Relaxed surfaces of PbAgAu2 (Fm-3m)

Miller indices refer to the conventional cell with roughly a = 6.8 Å. A slab's termination, or an adsorbate's site, needn't be the most stable one. Unless it was free, the lattice is the bulk crystal's, which may come from another functional.

A (111) slab (8 Ag, 16 Au and 8 Pb atoms), relaxed in r2SCAN+rVV10 with the first 14 atoms held:
32
Lattice="4.834 0 0 0 8.3727 0 0 0 30.2076" pbc="T T F"
Au 2.417 1.395 12.144
Au 0 5.582 12.144
Ag 0 0 13.13
Ag 2.417 4.186 13.13
Au 0 2.791 14.117
Au 2.417 6.977 14.117
Pb 2.417 1.395 15.104
Pb 0 5.582 15.104
Au 0 0 16.091
Au 2.417 4.186 16.091
Ag 0 2.791 17.077
Ag 2.417 6.977 17.077
Au 2.417 1.395 18.064
Au 0 5.582 18.064
Pb 0 0.069 7.33
Au 2.417 7.011 8.196
Au 0 2.808 8.319
Au 2.417 4.214 8.575
Ag 0 5.643 9.047
Ag 2.417 1.391 9.171
Au 0 0.026 10.249
Pb 2.417 6.86 11.124
Pb 0 2.875 11.168
Pb 2.417 4.102 19.04
Pb 0 0.117 19.084
Au 2.417 6.951 19.959
Ag 0 5.586 21.037
Ag 2.417 1.334 21.161
Au 0 2.763 21.633
Au 2.417 4.169 21.889
Au 0 8.339 22.011
Pb 2.417 6.908 22.878

A (111) slab (4 Ag, 8 Au and 4 Pb atoms), relaxed in r2SCAN+rVV10 with the first 6 atoms held:
16
Lattice="4.834 0 0 -2.417 4.1863 0 0 0 29.2209" pbc="T T F"
Au 2.417 1.395 12.144
Ag 0 0 13.13
Au 0 2.791 14.117
Pb 2.417 1.395 15.104
Au 0 0 16.091
Ag 0 2.791 17.077
Pb 0 0 7.233
Au 0 2.791 8.145
Ag 2.417 1.395 9.12
Au 0 0 10.102
Pb 0 2.791 11.134
Au 2.417 1.395 18.163
Pb 0 0 19.002
Ag 2.417 1.395 21.317
Au 0 2.791 21.687
Au 0 0 21.828

A (331) slab (14 Ag, 28 Au and 14 Pb atoms), relaxed in r2SCAN+rVV10 with the first 22 atoms held:
56
Lattice="4.834 0 0 0 21.0707 0 0 0 25.3984" pbc="T T F"
Au 2.417 6.099 10.739
Au 0 16.635 10.739
Ag 0 4.436 11.131
Ag 2.417 14.971 11.131
Au 2.417 2.772 11.523
Au 0 13.308 11.523
Pb 0 1.109 11.915
Pb 2.417 11.644 11.915
Au 0 9.981 12.307
Au 2.417 20.516 12.307
Ag 2.417 8.317 12.699
Ag 0 18.853 12.699
Au 0 6.654 13.091
Au 2.417 17.189 13.091
Pb 2.417 4.99 13.483
Pb 0 15.526 13.483
Au 0 3.327 13.875
Au 2.417 13.862 13.875
Ag 2.417 1.663 14.268
Ag 0 12.199 14.268
Au 0 0 14.66
Au 2.417 10.535 14.66
Pb 0 20.958 7.195
Au 2.417 19.398 7.708
Au 0 8.894 7.899
Ag 0 17.813 8.072
Ag 2.417 7.349 8.17
Au 2.417 16.238 8.379
Au 0 5.702 8.512
Au 2.417 10.14 8.509
Pb 0 14.512 8.635
Pb 2.417 3.873 8.705
Au 0 2.145 9.067
Au 2.417 12.837 9.187
Ag 0 11.3 9.447
Ag 2.417 0.606 9.536
Au 0 20.024 9.957
Pb 2.417 18.323 10.407
Pb 0 7.839 10.466
Pb 0 8.796 14.933
Pb 2.417 19.383 14.991
Au 0 17.682 15.442
Ag 2.417 16.029 15.862
Ag 0 5.335 15.952
Au 2.417 3.798 16.211
Au 0 14.49 16.331
Pb 2.417 12.762 16.693
Pb 0 2.123 16.764
Au 2.417 6.494 16.89
Au 0 10.933 16.887
Au 2.417 0.397 17.019
Ag 2.417 9.285 17.228
Ag 0 19.892 17.326
Au 0 7.74 17.5
Au 2.417 18.308 17.69
Pb 0 16.747 18.203

A (110) slab (6 Ag, 12 Au and 6 Pb atoms), relaxed in r2SCAN+rVV10 with the first 8 atoms held:
24
Lattice="4.834 0 0 0 6.8362 0 0 0 26.5049" pbc="T T F"
Pb 0 0 12.044
Au 2.417 1.709 12.044
Ag 0 3.418 12.044
Au 2.417 5.127 12.044
Ag 2.417 0 14.461
Au 0 1.709 14.461
Pb 2.417 3.418 14.461
Au 0 5.127 14.461
Pb 0 0 6.955
Au 2.417 1.823 7.238
Au 2.417 5.013 7.238
Ag 0 3.418 7.292
Au 0 1.573 9.516
Au 0 5.264 9.516
Ag 2.417 0 9.565
Pb 2.417 3.418 9.683
Pb 0 0 16.822
Ag 0 3.418 16.94
Au 2.417 1.845 16.989
Au 2.417 4.991 16.989
Ag 2.417 0 19.212
Au 0 1.595 19.267
Au 0 5.241 19.267
Pb 2.417 3.418 19.549

A (311) slab (14 Ag, 28 Au and 14 Pb atoms), relaxed in r2SCAN+rVV10 with the first 22 atoms held:
56
Lattice="8.3727 0 0 2.7909 9.2563 0 0 0 28.8484" pbc="T T F"
Au 6.977 2.945 11.848
Au 8.373 7.573 11.848
Ag 4.186 3.787 12.363
Ag 5.582 8.415 12.363
Au 0 0 12.878
Au 1.395 4.628 12.878
Pb 5.582 0.841 13.394
Pb 6.977 5.47 13.394
Au 2.791 1.683 13.909
Au 4.186 6.311 13.909
Ag 8.373 2.524 14.424
Ag 9.768 7.153 14.424
Au 5.582 3.366 14.94
Au 6.977 7.994 14.94
Pb 2.791 4.207 15.455
Pb 4.186 8.836 15.455
Au 6.977 0.421 15.97
Au 8.373 5.049 15.97
Ag 4.186 1.262 16.485
Ag 5.582 5.89 16.485
Au 1.395 2.104 17.001
Au 2.791 6.732 17.001
Pb 10.955 8.635 7.153
Pb 4.865 3.27 7.755
Au 7.493 4.38 8.087
Au 5.641 0.395 8.169
Ag 2.859 1.296 8.419
Au 1.904 3.987 8.351
Au 9.313 6.683 8.381
Au 8.422 1.851 8.487
Ag 3.699 6.093 8.584
Pb 6.714 7.547 9.429
Au 4.094 8.702 9.738
Au 5.597 4.822 10.175
Au 4.707 1.915 10.416
Ag 7.081 0.333 10.489
Ag 8.513 4.99 10.519
Pb 1.564 2.099 11.255
Pb 2.856 6.629 11.364
Pb 8.308 7.677 17.484
Pb 6.809 2.95 17.593
Ag 8.232 0.059 18.329
Au 3.666 3.134 18.433
Ag 9.664 4.716 18.359
Au 2.776 0.227 18.674
Au 7.069 5.603 19.111
Pb 4.449 6.759 19.419
Ag 7.464 8.212 20.265
Au 8.324 3.198 20.362
Ag 5.514 3.753 20.43
Au 6.469 1.062 20.498
Au 10.223 7.622 20.468
Au 2.731 4.654 20.679
Au 0.879 0.669 20.761
Pb 3.508 1.779 21.093
Pb 8.581 5.671 21.696
